Relaxed structures from a DFT study of an adlayer of atomic I on Ni/Si-terminated NiSi(010) (axes b < a < c)

They can include metastable forms and reference structures, such as a clean host or a free molecule. Learned potentials proposed many of the starting structures, and made any amorphous part.

A slab (I6Ni40Si40), relaxed in rev-vdW-DF2 with the first 32 atoms held:
86
Lattice="11.2008 0 0 -5.6004 10.3126 0 0 0 22.5" pbc="T T F"
Ni 1.742 0.04 6
Ni 7.342 0.04 6
Si -0.473 0.931 6
Si 5.128 0.931 6
Ni 1.058 2.618 6
Ni 6.659 2.618 6
Si 3.273 3.509 6
Si 8.873 3.509 6
Ni 1.742 5.196 6
Ni 7.343 5.196 6
Si -0.473 6.087 6
Si 5.128 6.087 6
Ni 1.058 7.774 6
Ni 6.659 7.774 6
Si -2.328 8.666 6
Si 3.273 8.666 6
Si 2.328 1.647 7.682
Si 7.928 1.647 7.682
Ni -1.058 2.538 7.682
Ni 4.542 2.538 7.682
Si 0.473 4.225 7.682
Si 6.073 4.225 7.682
Ni -1.742 5.117 7.682
Ni 3.858 5.117 7.682
Si -3.273 6.803 7.682
Si 2.328 6.803 7.682
Ni -1.058 7.695 7.682
Ni 4.542 7.695 7.682
Si 0.473 9.382 7.682
Si 6.073 9.382 7.682
Ni -1.742 10.273 7.682
Ni 3.858 10.273 7.682
Si -0.448 0.916 9.326
Si 8.839 3.54 9.316
Si -0.463 6.06 9.338
Si 5.136 6.099 9.342
Ni 1.047 7.778 9.33
Si -2.352 8.677 9.322
Si 3.254 8.68 9.346
Ni 1.756 0.051 9.354
Ni 7.336 0.061 9.412
Si 5.12 0.933 9.359
Ni 1.07 2.618 9.351
Ni 6.641 2.637 9.367
Si 3.271 3.494 9.352
Ni 1.748 5.199 9.362
Ni 7.338 5.226 9.38
Ni 6.656 7.784 9.385
Ni -1.05 2.559 10.922
Ni -1.075 7.676 10.934
Si 0.5 4.202 11.036
Ni 3.858 5.123 10.992
Si 2.331 6.829 11.032
Ni 4.518 7.727 11.039
Si 0.435 9.349 11.036
Ni 3.88 10.302 11.034
Si 2.29 1.568 11.086
Si 7.955 1.695 11.051
Ni 4.529 2.509 11.065
Si 6.045 4.215 11.065
Ni -1.732 5.13 11.089
Si -3.317 6.752 11.127
Si -5.077 9.361 11.053
Ni -1.716 10.263 11.088
Ni 7.31 0.093 12.523
Si -0.364 0.93 12.519
Si 3.132 3.488 12.519
Si -0.334 6.128 12.531
Ni 1.028 2.669 12.645
Si 8.846 3.534 12.593
Ni 1.752 5.266 12.62
Si 5.133 6.156 12.632
Ni 1.091 7.867 12.627
Si -2.411 8.609 12.553
Si 3.212 8.735 12.637
Si 5.21 0.995 12.721
Ni 6.73 2.669 12.668
Ni 7.235 5.197 12.731
Ni 6.658 7.829 12.695
Ni 1.736 0.067 12.785
I -0.768 2.986 14.703
I 3.395 5.858 14.704
I -1.013 7.687 14.733
I 3.548 1.077 14.839
I 5.775 9.023 14.844
I 6.708 3.911 14.984

A slab (I7Ni40Si40), relaxed in rev-vdW-DF2 with the first 32 atoms held:
87
Lattice="11.2008 0 0 -5.6004 10.3126 0 0 0 22.5" pbc="T T F"
Ni 1.742 0.04 6
Ni 7.342 0.04 6
Si -0.473 0.931 6
Si 5.128 0.931 6
Ni 1.058 2.618 6
Ni 6.659 2.618 6
Si 3.273 3.509 6
Si 8.873 3.509 6
Ni 1.742 5.196 6
Ni 7.343 5.196 6
Si -0.473 6.087 6
Si 5.128 6.087 6
Ni 1.058 7.774 6
Ni 6.659 7.774 6
Si -2.328 8.666 6
Si 3.273 8.666 6
Si 2.328 1.647 7.682
Si 7.928 1.647 7.682
Ni -1.058 2.538 7.682
Ni 4.542 2.538 7.682
Si 0.473 4.225 7.682
Si 6.073 4.225 7.682
Ni -1.742 5.117 7.682
Ni 3.858 5.117 7.682
Si -3.273 6.803 7.682
Si 2.328 6.803 7.682
Ni -1.058 7.695 7.682
Ni 4.542 7.695 7.682
Si 0.473 9.382 7.682
Si 6.073 9.382 7.682
Ni -1.742 10.273 7.682
Ni 3.858 10.273 7.682
Si 5.162 0.939 9.31
Si 3.249 3.522 9.331
Ni 7.363 5.19 9.35
Si 5.154 6.063 9.326
Si -2.352 8.651 9.331
Si 3.239 8.694 9.322
Ni 1.726 0.054 9.361
Ni 7.348 0.065 9.383
Si -0.49 0.94 9.367
Ni 1.039 2.635 9.353
Ni 6.674 2.624 9.364
Si 8.883 3.505 9.352
Ni 1.743 5.219 9.375
Si -0.47 6.082 9.357
Ni 1.046 7.784 9.386
Ni 6.662 7.78 9.355
Ni 4.546 7.701 10.907
Ni -1.751 10.286 10.927
Si 2.336 1.68 11.036
Ni 4.537 2.546 10.986
Si 6.126 4.184 11.038
Ni 3.876 5.128 11.043
Si -3.281 6.737 11.043
Ni -1.077 7.689 11.049
Si 6.043 9.407 11.045
Ni 9.47 0.003 11.125
Si 7.858 1.598 11.128
Ni -1.069 2.546 11.052
Si 0.49 4.204 11.079
Ni -1.701 5.09 11.068
Si 2.328 6.786 11.094
Si 0.458 9.365 11.063
Si 5.264 6.093 12.484
Si -2.481 8.698 12.489
Ni 1.689 0.12 12.619
Si 5.156 0.928 12.556
Si 8.736 3.413 12.607
Si 3.326 3.583 12.641
Ni 6.642 7.833 12.584
Si 3.231 8.663 12.557
Ni 7.25 0.029 12.745
Si -0.391 1.067 12.703
Ni 1.212 2.697 12.691
Ni 6.586 2.671 12.704
Ni 1.697 5.23 12.702
Ni 7.361 5.223 12.696
Si -0.433 6.173 12.685
Ni 1.099 7.815 12.665
I 3.443 0.328 14.63
I 4.798 8.025 14.66
I 5.171 3.647 14.762
I -2.181 6.043 14.766
I 9.315 1.774 14.889
I 1.244 4.058 14.994
I 1.098 8.897 15.014

A slab (I7Ni40Si40), relaxed in rev-vdW-DF2 with the first 32 atoms held:
87
Lattice="11.2008 0 0 -5.6004 10.3126 0 0 0 22.5" pbc="T T F"
Ni 1.742 0.04 6
Ni 7.342 0.04 6
Si -0.473 0.931 6
Si 5.128 0.931 6
Ni 1.058 2.618 6
Ni 6.659 2.618 6
Si 3.273 3.509 6
Si 8.873 3.509 6
Ni 1.742 5.196 6
Ni 7.343 5.196 6
Si -0.473 6.087 6
Si 5.128 6.087 6
Ni 1.058 7.774 6
Ni 6.659 7.774 6
Si -2.328 8.666 6
Si 3.273 8.666 6
Si 2.328 1.647 7.682
Si 7.928 1.647 7.682
Ni -1.058 2.538 7.682
Ni 4.542 2.538 7.682
Si 0.473 4.225 7.682
Si 6.073 4.225 7.682
Ni -1.742 5.117 7.682
Ni 3.858 5.117 7.682
Si -3.273 6.803 7.682
Si 2.328 6.803 7.682
Ni -1.058 7.695 7.682
Ni 4.542 7.695 7.682
Si 0.473 9.382 7.682
Si 6.073 9.382 7.682
Ni -1.742 10.273 7.682
Ni 3.858 10.273 7.682
Si 5.162 0.939 9.309
Si 3.248 3.522 9.33
Si 5.154 6.062 9.326
Si -2.352 8.65 9.332
Si 3.239 8.694 9.322
Ni 1.726 0.054 9.361
Ni 7.348 0.065 9.384
Si -0.491 0.94 9.366
Ni 1.038 2.635 9.353
Ni 6.674 2.624 9.364
Si 8.883 3.505 9.352
Ni 1.743 5.219 9.375
Ni 7.363 5.19 9.35
Si -0.471 6.082 9.358
Ni 1.046 7.784 9.386
Ni 6.662 7.78 9.355
Ni 4.546 7.701 10.906
Ni -1.751 10.286 10.927
Si 2.336 1.68 11.036
Ni 4.536 2.545 10.986
Si 6.126 4.184 11.037
Ni 3.876 5.128 11.042
Si -3.281 6.737 11.043
Si 6.043 9.407 11.045
Ni 9.471 0.003 11.125
Si 7.858 1.598 11.128
Ni -1.069 2.546 11.052
Si 0.49 4.204 11.079
Ni -1.7 5.09 11.069
Si 2.328 6.786 11.094
Ni -1.077 7.688 11.05
Si 0.459 9.365 11.063
Si 5.264 6.093 12.484
Si -2.48 8.698 12.49
Ni 1.69 0.119 12.619
Si 5.156 0.928 12.556
Si 8.735 3.413 12.607
Si 3.327 3.583 12.641
Ni 6.642 7.833 12.584
Si 3.232 8.664 12.557
Ni 7.25 0.03 12.745
Si -0.39 1.067 12.703
Ni 1.213 2.697 12.692
Ni 6.586 2.672 12.703
Ni 1.698 5.23 12.701
Ni 7.361 5.223 12.696
Si -0.432 6.173 12.686
Ni 1.1 7.816 12.666
I 3.446 0.33 14.627
I 4.798 8.026 14.66
I 5.172 3.648 14.761
I -2.18 6.042 14.766
I 9.322 1.774 14.89
I 1.245 4.059 14.994
I 1.099 8.895 15.016

A slab (I7Ni40Si40), relaxed in rev-vdW-DF2 with the first 32 atoms held:
87
Lattice="11.2008 0 0 -5.6004 10.3126 0 0 0 22.5" pbc="T T F"
Ni 1.742 0.04 6
Ni 7.342 0.04 6
Si -0.473 0.931 6
Si 5.128 0.931 6
Ni 1.058 2.618 6
Ni 6.659 2.618 6
Si 3.273 3.509 6
Si 8.873 3.509 6
Ni 1.742 5.196 6
Ni 7.343 5.196 6
Si -0.473 6.087 6
Si 5.128 6.087 6
Ni 1.058 7.774 6
Ni 6.659 7.774 6
Si -2.328 8.666 6
Si 3.273 8.666 6
Si 2.328 1.647 7.682
Si 7.928 1.647 7.682
Ni -1.058 2.538 7.682
Ni 4.542 2.538 7.682
Si 0.473 4.225 7.682
Si 6.073 4.225 7.682
Ni -1.742 5.117 7.682
Ni 3.858 5.117 7.682
Si -3.273 6.803 7.682
Si 2.328 6.803 7.682
Ni -1.058 7.695 7.682
Ni 4.542 7.695 7.682
Si 0.473 9.382 7.682
Si 6.073 9.382 7.682
Ni -1.742 10.273 7.682
Ni 3.858 10.273 7.682
Si -0.469 0.941 9.347
Si 5.164 0.935 9.308
Ni 6.662 2.625 9.341
Si 3.258 3.519 9.343
Si 8.876 3.502 9.349
Ni 7.349 5.192 9.35
Si -0.449 6.101 9.339
Si 5.135 6.056 9.338
Si -2.344 8.649 9.334
Si 3.235 8.681 9.315
Ni 1.738 0.051 9.361
Ni 7.343 0.052 9.394
Ni 1.048 2.637 9.364
Ni 1.752 5.222 9.379
Ni 1.054 7.796 9.393
Ni 6.655 7.78 9.351
Ni 4.531 7.69 10.91
Ni -1.728 10.279 10.934
Si 2.339 1.656 11.048
Ni -1.06 2.535 11.049
Ni 4.537 2.52 11.01
Si 6.1 4.17 11.037
Ni -1.706 5.122 11.001
Si -3.275 6.765 11.02
Si 6.037 9.403 11.039
Si 7.881 1.618 11.073
Si 0.484 4.215 11.075
Ni 3.852 5.116 11.076
Si 2.289 6.768 11.135
Ni -1.064 7.71 11.067
Si 0.51 9.348 11.126
Ni 3.879 10.297 11.063
Si 8.743 3.487 12.515
Si 5.251 6.105 12.494
Si 3.21 8.649 12.539
Si -2.468 8.7 12.514
Ni 1.681 0.101 12.621
Si 5.217 0.902 12.559
Ni 7.345 5.243 12.635
Ni 6.651 7.836 12.566
Ni 7.36 0.096 12.743
Si -0.425 1.03 12.709
Ni 1.161 2.659 12.681
Ni 6.626 2.671 12.712
Si 3.29 3.546 12.652
Ni 1.664 5.199 12.733
Si -0.443 6.169 12.672
Ni 1.103 7.83 12.78
I 3.561 0.168 14.631
I 4.768 7.873 14.638
I -2.199 5.901 14.707
I 8.985 1.135 14.783
I 5.113 3.575 14.765
I 1.091 3.868 14.982
I 0.94 8.125 15.3

A slab (I7Ni40Si40), relaxed in rev-vdW-DF2 with the first 32 atoms held:
87
Lattice="11.2008 0 0 -5.6004 10.3126 0 0 0 22.5" pbc="T T F"
Ni 1.742 0.04 6
Ni 7.342 0.04 6
Si -0.473 0.931 6
Si 5.128 0.931 6
Ni 1.058 2.618 6
Ni 6.659 2.618 6
Si 3.273 3.509 6
Si 8.873 3.509 6
Ni 1.742 5.196 6
Ni 7.343 5.196 6
Si -0.473 6.087 6
Si 5.128 6.087 6
Ni 1.058 7.774 6
Ni 6.659 7.774 6
Si -2.328 8.666 6
Si 3.273 8.666 6
Si 2.328 1.647 7.682
Si 7.928 1.647 7.682
Ni -1.058 2.538 7.682
Ni 4.542 2.538 7.682
Si 0.473 4.225 7.682
Si 6.073 4.225 7.682
Ni -1.742 5.117 7.682
Ni 3.858 5.117 7.682
Si -3.273 6.803 7.682
Si 2.328 6.803 7.682
Ni -1.058 7.695 7.682
Ni 4.542 7.695 7.682
Si 0.473 9.382 7.682
Si 6.073 9.382 7.682
Ni -1.742 10.273 7.682
Ni 3.858 10.273 7.682
Si -0.443 0.94 9.313
Si 8.858 3.518 9.338
Ni 1.76 5.187 9.345
Si -0.446 6.059 9.326
Si 5.142 6.087 9.344
Ni 1.059 7.785 9.35
Si -2.361 8.698 9.32
Si 3.247 8.661 9.33
Ni 1.748 0.065 9.382
Ni 7.325 0.059 9.367
Si 5.105 0.943 9.371
Ni 1.072 2.62 9.361
Ni 6.642 2.634 9.354
Si 3.281 3.49 9.359
Ni 7.349 5.217 9.372
Ni 6.649 7.789 9.384
Ni -1.051 7.702 10.896
Ni 3.858 10.291 10.943
Si 7.943 1.687 11.035
Ni -1.053 2.54 11.008
Si 0.525 4.179 11.039
Ni -1.723 5.124 11.049
Ni 3.887 5.097 11.022
Si 2.322 6.754 11.024
Ni 4.524 7.697 11.037
Si 0.433 9.42 11.05
Ni 3.871 0.003 11.136
Si 2.248 1.581 11.136
Ni 4.534 2.533 11.077
Si 6.083 4.204 11.071
Si -3.27 6.779 11.087
Si 6.06 9.376 11.06
Si -0.348 6.108 12.493
Si -2.389 8.647 12.536
Si 3.121 8.7 12.491
Ni 7.296 0.128 12.597
Si -0.441 0.928 12.587
Si 3.135 3.452 12.563
Ni 1.046 7.842 12.567
Ni 6.683 7.808 12.648
Ni 1.014 2.666 12.73
Ni 6.811 2.7 12.684
Si 8.931 3.588 12.655
Ni 1.754 5.242 12.658
Ni 7.293 5.224 12.692
Si 5.163 6.156 12.652
Ni 1.644 0.018 12.765
Si 5.206 1.062 12.761
I 9.032 0.335 14.639
I -0.869 7.851 14.637
I 3.458 5.928 14.737
I -0.414 3.633 14.765
I 3.959 1.357 15.026
I 6.858 4.053 14.989
I -4.547 8.832 15.013

A slab (I8Ni40Si40), relaxed in rev-vdW-DF2 with the first 32 atoms held:
88
Lattice="11.2008 0 0 -5.6004 10.3126 0 0 0 22.5" pbc="T T F"
Ni 1.742 0.04 6
Ni 7.342 0.04 6
Si -0.473 0.931 6
Si 5.128 0.931 6
Ni 1.058 2.618 6
Ni 6.659 2.618 6
Si 3.273 3.509 6
Si 8.873 3.509 6
Ni 1.742 5.196 6
Ni 7.343 5.196 6
Si -0.473 6.087 6
Si 5.128 6.087 6
Ni 1.058 7.774 6
Ni 6.659 7.774 6
Si -2.328 8.666 6
Si 3.273 8.666 6
Si 2.328 1.647 7.682
Si 7.928 1.647 7.682
Ni -1.058 2.538 7.682
Ni 4.542 2.538 7.682
Si 0.473 4.225 7.682
Si 6.073 4.225 7.682
Ni -1.742 5.117 7.682
Ni 3.858 5.117 7.682
Si -3.273 6.803 7.682
Si 2.328 6.803 7.682
Ni -1.058 7.695 7.682
Ni 4.542 7.695 7.682
Si 0.473 9.382 7.682
Si 6.073 9.382 7.682
Ni -1.742 10.273 7.682
Ni 3.858 10.273 7.682
Si -0.454 0.928 9.326
Si 5.147 0.928 9.326
Si 3.248 3.515 9.329
Si 8.848 3.515 9.329
Si -0.454 6.085 9.326
Si 5.147 6.084 9.326
Si -2.353 8.671 9.329
Si 3.248 8.671 9.33
Ni 1.747 0.054 9.364
Ni 7.347 0.054 9.364
Ni 1.057 2.629 9.376
Ni 6.657 2.63 9.376
Ni 1.747 5.21 9.364
Ni 7.347 5.21 9.365
Ni 1.057 7.786 9.376
Ni 6.657 7.786 9.377
Ni -1.06 2.542 10.965
Ni 4.541 2.541 10.965
Ni -1.712 5.124 11.027
Ni 3.889 5.124 11.027
Ni -1.06 7.698 10.965
Ni 4.541 7.697 10.965
Ni -1.712 10.28 11.026
Ni 3.888 10.28 11.027
Si 2.304 1.579 11.082
Si 7.903 1.579 11.082
Si 0.489 4.253 11.08
Si 6.089 4.253 11.081
Si -3.298 6.734 11.083
Si 2.303 6.735 11.082
Si 0.489 9.409 11.081
Si 6.088 9.41 11.08
Si 3.186 3.481 12.503
Si 8.786 3.481 12.504
Si -2.416 8.637 12.503
Si 3.186 8.637 12.504
Si -0.465 1.032 12.646
Si 5.136 1.032 12.646
Ni 1.059 2.671 12.604
Ni 6.66 2.671 12.606
Si -0.464 6.188 12.646
Si 5.136 6.188 12.646
Ni 1.06 7.827 12.605
Ni 6.658 7.827 12.605
Ni 1.687 0.068 12.841
Ni 7.289 0.068 12.84
Ni 1.689 5.224 12.84
Ni 7.288 5.224 12.841
I 3.394 1.266 14.694
I 8.997 1.265 14.694
I -2.206 6.424 14.693
I 3.396 6.422 14.695
I 0.482 3.779 14.873
I 6.083 3.777 14.876
I 0.481 8.935 14.874
I 6.083 8.934 14.876

A slab (I8Ni40Si40), relaxed in rev-vdW-DF2 with the first 32 atoms held:
88
Lattice="11.2008 0 0 -5.6004 10.3126 0 0 0 22.5" pbc="T T F"
Ni 1.742 0.04 6
Ni 7.342 0.04 6
Si -0.473 0.931 6
Si 5.128 0.931 6
Ni 1.058 2.618 6
Ni 6.659 2.618 6
Si 3.273 3.509 6
Si 8.873 3.509 6
Ni 1.742 5.196 6
Ni 7.343 5.196 6
Si -0.473 6.087 6
Si 5.128 6.087 6
Ni 1.058 7.774 6
Ni 6.659 7.774 6
Si -2.328 8.666 6
Si 3.273 8.666 6
Si 2.328 1.647 7.682
Si 7.928 1.647 7.682
Ni -1.058 2.538 7.682
Ni 4.542 2.538 7.682
Si 0.473 4.225 7.682
Si 6.073 4.225 7.682
Ni -1.742 5.117 7.682
Ni 3.858 5.117 7.682
Si -3.273 6.803 7.682
Si 2.328 6.803 7.682
Ni -1.058 7.695 7.682
Ni 4.542 7.695 7.682
Si 0.473 9.382 7.682
Si 6.073 9.382 7.682
Ni -1.742 10.273 7.682
Ni 3.858 10.273 7.682
Si -0.439 0.928 9.313
Si 8.83 3.511 9.318
Si -0.44 6.077 9.318
Si -2.369 8.709 9.31
Si 3.245 8.671 9.312
Ni 1.757 0.081 9.378
Ni 7.326 0.068 9.363
Si 5.074 0.966 9.4
Ni 1.089 2.609 9.367
Ni 6.627 2.627 9.363
Si 3.328 3.489 9.414
Ni 1.773 5.168 9.35
Ni 7.328 5.208 9.37
Si 5.119 6.056 9.371
Ni 1.063 7.798 9.36
Ni 6.638 7.78 9.354
Ni -1.071 7.737 10.879
Si 7.941 1.663 11.035
Ni -1.087 2.515 10.955
Si 0.447 4.185 10.973
Ni -1.761 5.136 10.995
Si 2.39 6.748 10.968
Ni 4.553 7.701 10.979
Si 6.067 9.387 11.028
Si 0.431 9.464 11.037
Ni 3.887 10.257 10.955
Si 6.084 4.171 11.079
Si -3.277 6.821 11.052
Ni 3.88 0.013 11.179
Si 2.296 1.648 11.157
Ni 4.516 2.517 11.238
Ni 3.902 5.066 11.152
Ni 1.046 7.814 12.378
Ni 1.663 5.256 12.51
Si -0.42 6.146 12.464
Ni 7.408 0.057 12.576
Si -0.45 0.944 12.589
Ni 0.961 2.7 12.635
Si 8.935 3.608 12.614
Ni 7.309 5.254 12.643
Ni 6.686 7.85 12.614
Si -2.384 8.643 12.557
Si 3.155 8.565 12.558
Ni 1.662 0.052 12.706
Ni 6.825 2.694 12.7
Si 5.185 6.201 12.65
Si 5.315 0.957 12.821
Si 3.113 3.517 12.769
I 9.003 0.606 14.619
I -0.473 3.692 14.656
I -1.274 7.341 14.657
I 3.566 7.049 14.769
I 6.856 4.201 14.96
I -4.441 9.168 14.958
I 5.123 0.483 15.317
I 3.148 3.507 15.312

A slab (I8Ni40Si40), relaxed in rev-vdW-DF2 with the first 32 atoms held:
88
Lattice="11.2008 0 0 -5.6004 10.3126 0 0 0 22.5" pbc="T T F"
Ni 1.742 0.04 6
Ni 7.342 0.04 6
Si -0.473 0.931 6
Si 5.128 0.931 6
Ni 1.058 2.618 6
Ni 6.659 2.618 6
Si 3.273 3.509 6
Si 8.873 3.509 6
Ni 1.742 5.196 6
Ni 7.343 5.196 6
Si -0.473 6.087 6
Si 5.128 6.087 6
Ni 1.058 7.774 6
Ni 6.659 7.774 6
Si -2.328 8.666 6
Si 3.273 8.666 6
Si 2.328 1.647 7.682
Si 7.928 1.647 7.682
Ni -1.058 2.538 7.682
Ni 4.542 2.538 7.682
Si 0.473 4.225 7.682
Si 6.073 4.225 7.682
Ni -1.742 5.117 7.682
Ni 3.858 5.117 7.682
Si -3.273 6.803 7.682
Si 2.328 6.803 7.682
Ni -1.058 7.695 7.682
Ni 4.542 7.695 7.682
Si 0.473 9.382 7.682
Si 6.073 9.382 7.682
Ni -1.742 10.273 7.682
Ni 3.858 10.273 7.682
Si -0.386 0.95 9.271
Si 8.837 3.53 9.311
Ni 1.768 5.166 9.347
Si -0.46 6.082 9.332
Ni 1.046 7.791 9.339
Si -2.343 8.696 9.341
Si 3.236 8.653 9.307
Ni 1.777 0.075 9.389
Ni 7.311 0.063 9.37
Si 5.061 0.961 9.41
Ni 1.11 2.634 9.391
Ni 6.618 2.629 9.355
Si 3.329 3.485 9.414
Ni 7.328 5.213 9.36
Si 5.118 6.06 9.368
Ni 6.649 7.777 9.354
Ni 3.894 10.296 10.839
Ni -1.06 2.544 10.931
Si 7.969 1.711 10.987
Si 0.464 4.237 11.026
Ni -1.751 5.146 11.019
Si 2.354 6.742 10.959
Ni -1.07 7.723 10.969
Ni 4.557 7.682 10.988
Si 0.43 9.413 11.048
Si 6.08 9.359 11.03
Si 6.077 4.171 11.064
Ni 3.878 5.057 11.138
Si -3.317 6.81 11.08
Si 2.293 1.641 11.194
Ni -1.737 10.3 11.191
Ni 4.496 2.515 11.251
Si 3.202 8.681 12.439
Ni 7.418 0.112 12.462
Si -0.41 0.934 12.492
Si -0.446 6.174 12.55
Ni 1.117 7.825 12.503
Si 8.941 3.571 12.61
Ni 7.336 5.217 12.637
Ni 1.656 5.292 12.621
Si 5.206 6.111 12.627
Si -2.42 8.596 12.611
Ni 1.662 0.009 12.731
Ni 0.95 2.713 12.666
Ni 6.816 2.677 12.669
Ni 6.604 7.822 12.686
Si 5.326 0.934 12.8
Si 3.101 3.522 12.821
I 9.067 0.308 14.497
I -0.573 3.522 14.722
I 2.412 6.838 14.678
I -1.632 7.049 14.737
I 6.724 4.068 14.908
I -4.493 9.157 15.014
I 5.216 0.205 15.23
I 3.14 3.202 15.344

A slab (I9Ni40Si40), relaxed in rev-vdW-DF2 with the first 32 atoms held:
89
Lattice="11.2008 0 0 -5.6004 10.3126 0 0 0 22.5" pbc="T T F"
Ni 1.742 0.04 6
Ni 7.342 0.04 6
Si -0.473 0.931 6
Si 5.128 0.931 6
Ni 1.058 2.618 6
Ni 6.659 2.618 6
Si 3.273 3.509 6
Si 8.873 3.509 6
Ni 1.742 5.196 6
Ni 7.343 5.196 6
Si -0.473 6.087 6
Si 5.128 6.087 6
Ni 1.058 7.774 6
Ni 6.659 7.774 6
Si -2.328 8.666 6
Si 3.273 8.666 6
Si 2.328 1.647 7.682
Si 7.928 1.647 7.682
Ni -1.058 2.538 7.682
Ni 4.542 2.538 7.682
Si 0.473 4.225 7.682
Si 6.073 4.225 7.682
Ni -1.742 5.117 7.682
Ni 3.858 5.117 7.682
Si -3.273 6.803 7.682
Si 2.328 6.803 7.682
Ni -1.058 7.695 7.682
Ni 4.542 7.695 7.682
Si 0.473 9.382 7.682
Si 6.073 9.382 7.682
Ni -1.742 10.273 7.682
Ni 3.858 10.273 7.682
Si -0.446 0.957 9.316
Ni 6.638 2.599 9.331
Si 8.878 3.511 9.35
Si -0.466 6.118 9.35
Si 5.173 6.05 9.308
Si 3.174 8.69 9.257
Ni 1.777 0.044 9.351
Ni 7.288 0.062 9.388
Si 5.073 0.922 9.417
Ni 1.073 2.636 9.355
Si 3.288 3.475 9.376
Ni 1.75 5.197 9.358
Ni 7.365 5.206 9.361
Ni 1.02 7.807 9.387
Ni 6.689 7.791 9.352
Si -2.265 8.694 9.402
Ni 4.508 7.708 10.794
Ni 3.843 10.276 10.938
Si 7.931 1.679 11.026
Ni -1.048 2.55 11.031
Si 6.071 4.126 10.989
Ni 3.857 5.074 10.999
Ni -1.713 5.169 11.012
Si 2.319 6.791 11.044
Si -3.233 6.856 11.045
Si 6.007 9.429 10.96
Si 2.322 1.6 11.052
Si 0.491 4.224 11.057
Ni 4.532 2.476 11.184
Ni -1.076 7.728 11.188
Si 0.487 9.377 11.161
Ni -1.699 10.266 11.243
Si 5.236 6.118 12.37
Ni 7.323 5.246 12.494
Ni 6.575 7.866 12.466
Si 3.205 8.643 12.475
Ni 1.571 0.073 12.61
Ni 7.41 0.112 12.632
Si 10.633 0.968 12.633
Ni 1.046 2.608 12.61
Si 8.929 3.622 12.608
Ni 1.776 5.251 12.587
Ni 6.809 2.721 12.685
Si 3.17 3.514 12.652
Si -0.334 6.067 12.662
Si 5.29 0.979 12.84
Ni 1.129 7.797 12.769
Si -2.52 8.678 12.796
I 4.816 7.953 14.478
I 8.861 0.936 14.675
I 6.575 4.327 14.8
I -0.933 4.544 14.787
I 1.359 1.244 14.899
I 2.925 4.617 14.977
I -2.554 7.954 15.217
I 4.955 0.919 15.325
I 1.168 7.83 15.322

A slab (I9Ni40Si40), relaxed in rev-vdW-DF2 with the first 32 atoms held:
89
Lattice="11.2008 0 0 -5.6004 10.3126 0 0 0 22.5" pbc="T T F"
Ni 1.742 0.04 6
Ni 7.342 0.04 6
Si -0.473 0.931 6
Si 5.128 0.931 6
Ni 1.058 2.618 6
Ni 6.659 2.618 6
Si 3.273 3.509 6
Si 8.873 3.509 6
Ni 1.742 5.196 6
Ni 7.343 5.196 6
Si -0.473 6.087 6
Si 5.128 6.087 6
Ni 1.058 7.774 6
Ni 6.659 7.774 6
Si -2.328 8.666 6
Si 3.273 8.666 6
Si 2.328 1.647 7.682
Si 7.928 1.647 7.682
Ni -1.058 2.538 7.682
Ni 4.542 2.538 7.682
Si 0.473 4.225 7.682
Si 6.073 4.225 7.682
Ni -1.742 5.117 7.682
Ni 3.858 5.117 7.682
Si -3.273 6.803 7.682
Si 2.328 6.803 7.682
Ni -1.058 7.695 7.682
Ni 4.542 7.695 7.682
Si 0.473 9.382 7.682
Si 6.073 9.382 7.682
Ni -1.742 10.273 7.682
Ni 3.858 10.273 7.682
Si 5.155 0.957 9.316
Ni 1.038 2.599 9.331
Si 3.277 3.512 9.349
Si -0.429 6.05 9.309
Si 5.134 6.118 9.35
Si -2.427 8.69 9.257
Ni 7.377 0.044 9.351
Ni 1.688 0.062 9.388
Si 10.673 0.922 9.417
Ni 6.674 2.636 9.355
Si 8.888 3.475 9.376
Ni 1.765 5.206 9.361
Ni 7.35 5.197 9.358
Ni 1.088 7.791 9.352
Ni 6.621 7.807 9.387
Si 3.335 8.694 9.401
Ni -1.093 7.708 10.794
Ni -1.757 10.275 10.939
Si 2.331 1.678 11.026
Ni 4.553 2.549 11.031
Si 0.47 4.127 10.988
Ni -1.744 5.075 11.001
Ni 3.888 5.169 11.012
Si -3.282 6.789 11.045
Si 2.367 6.857 11.045
Si 0.406 9.43 10.96
Si 7.922 1.601 11.052
Si 6.092 4.224 11.058
Ni -1.069 2.477 11.184
Ni 4.524 7.728 11.188
Si 6.085 9.377 11.161
Ni 3.901 10.266 11.243
Si -0.365 6.118 12.374
Ni 1.723 5.246 12.494
Ni 0.974 7.866 12.466
Si -2.397 8.643 12.474
Ni 1.808 0.112 12.631
Ni 7.171 0.073 12.61
Si 5.034 0.968 12.634
Ni 6.646 2.609 12.611
Si 3.327 3.621 12.608
Ni 7.375 5.251 12.591
Ni 1.206 2.722 12.683
Si 8.77 3.514 12.653
Si 5.265 6.067 12.663
Si -0.311 0.979 12.841
Ni 6.728 7.796 12.77
Si 3.079 8.678 12.796
I -0.787 7.948 14.478
I 3.264 0.933 14.675
I 0.968 4.329 14.797
I 4.663 4.54 14.788
I 6.963 1.24 14.9
I 8.521 4.615 14.981
I 3.048 7.954 15.216
I 10.557 0.919 15.327
I 6.769 7.831 15.323
